Relaxed structures: Sn(100) on SnO2(101) (rutile structure)

The metal film is strained to fit the substrate, and the learned potential PET-MAD placed it. DFT then relaxed the substrate's upper half and the film's two nearest planes, with the rest of the film rigid.

The strained film alone (24 Sn atoms), relaxed in r2SCAN+rVV10:
24
Lattice="-5.7226 0 0 0 -9.4919 0 0 0 31.8029" pbc="T T F"
Sn -5.375 -8.042 17.438
Sn -2.512 -6.982 17.419
Sn -5.375 -4.884 17.419
Sn -2.515 -3.824 17.438
Sn -5.367 -1.714 17.433
Sn -2.505 -0.66 17.436
Sn -2.512 -6.483 20.347
Sn -5.373 -5.38 20.347
Sn -5.368 -8.545 20.366
Sn -2.507 -3.317 20.367
Sn -5.369 -2.213 20.352
Sn -2.508 -0.157 20.355
Sn -5.371 -7.909 23.314
Sn -2.51 -7.118 23.314
Sn -5.371 -4.745 23.314
Sn -2.51 -3.954 23.314
Sn -5.371 -1.581 23.314
Sn -2.51 -0.79 23.314
Sn -5.371 -8.7 26.247
Sn -2.51 -6.327 26.247
Sn -5.371 -5.536 26.247
Sn -2.51 -3.163 26.247
Sn -5.371 -2.372 26.247
Sn -2.51 0.001 26.247

The substrate's slab alone (32 O and 16 Sn atoms), relaxed in r2SCAN+rVV10:
48
Lattice="-5.7226 0 0 0 -9.4919 0 0 0 31.8029" pbc="T T F"
O -4.739 -6.239 5.5
O -1.878 -5.627 5.5
O -4.739 -1.494 5.5
O -1.878 -0.881 5.5
Sn -0.639 -6.936 6.372
Sn -3.501 -4.93 6.372
Sn -0.639 -2.191 6.372
Sn -3.501 -0.184 6.372
O -5.211 -8.584 7.063
O -2.349 -8.028 7.063
O -5.211 -3.838 7.063
O -2.349 -3.282 7.063
O -0.832 -6.2 8.25
O -3.694 -5.666 8.251
O -0.832 -1.454 8.25
O -3.694 -0.92 8.251
Sn -5.366 -9.447 8.975
Sn -2.504 -7.165 8.975
Sn -5.366 -4.701 8.975
Sn -2.504 -2.419 8.975
O -1.295 -8.57 9.797
O -4.156 -8.041 9.797
O -1.295 -3.824 9.797
O -4.156 -3.295 9.797
O -2.599 -6.223 10.83
O -5.46 -5.642 10.83
O -2.599 -1.477 10.83
O -5.46 -0.896 10.83
Sn -4.271 -7.073 11.648
Sn -1.41 -4.792 11.648
Sn -4.271 -2.327 11.648
Sn -1.41 -0.046 11.648
O -3.089 -8.581 12.368
O -0.227 -8.029 12.368
O -3.089 -3.836 12.368
O -0.227 -3.283 12.368
O -4.424 -6.214 13.56
O -1.563 -5.651 13.56
O -4.424 -1.468 13.56
O -1.563 -0.905 13.56
Sn -3.277 -9.309 14.249
Sn -0.416 -7.301 14.249
Sn -3.277 -4.563 14.249
Sn -0.416 -2.556 14.249
O -4.902 -8.614 15.12
O -2.041 -7.997 15.12
O -4.902 -3.868 15.12
O -2.041 -3.251 15.12

The strained film alone (24 Sn atoms), relaxed in r2SCAN+rVV10:
24
Lattice="-5.7226 0 0 0 -9.4919 0 0 0 31.8029" pbc="T T F"
Sn -4.654 -7.965 17.321
Sn -1.793 -6.966 17.312
Sn -4.654 -4.801 17.321
Sn -1.793 -3.802 17.312
Sn -4.654 -1.637 17.321
Sn -1.793 -0.638 17.312
Sn -4.654 -8.527 20.222
Sn -1.793 -6.428 20.217
Sn -4.654 -5.363 20.222
Sn -1.793 -3.264 20.217
Sn -4.654 -2.199 20.222
Sn -1.793 -0.1 20.217
Sn -4.654 -7.873 23.177
Sn -1.793 -7.082 23.177
Sn -4.654 -4.709 23.177
Sn -1.793 -3.918 23.177
Sn -4.654 -1.545 23.177
Sn -1.793 -0.754 23.177
Sn -1.793 -9.455 26.11
Sn -4.654 -8.664 26.11
Sn -1.793 -6.291 26.11
Sn -4.654 -5.5 26.11
Sn -1.793 -3.127 26.11
Sn -4.654 -2.336 26.11
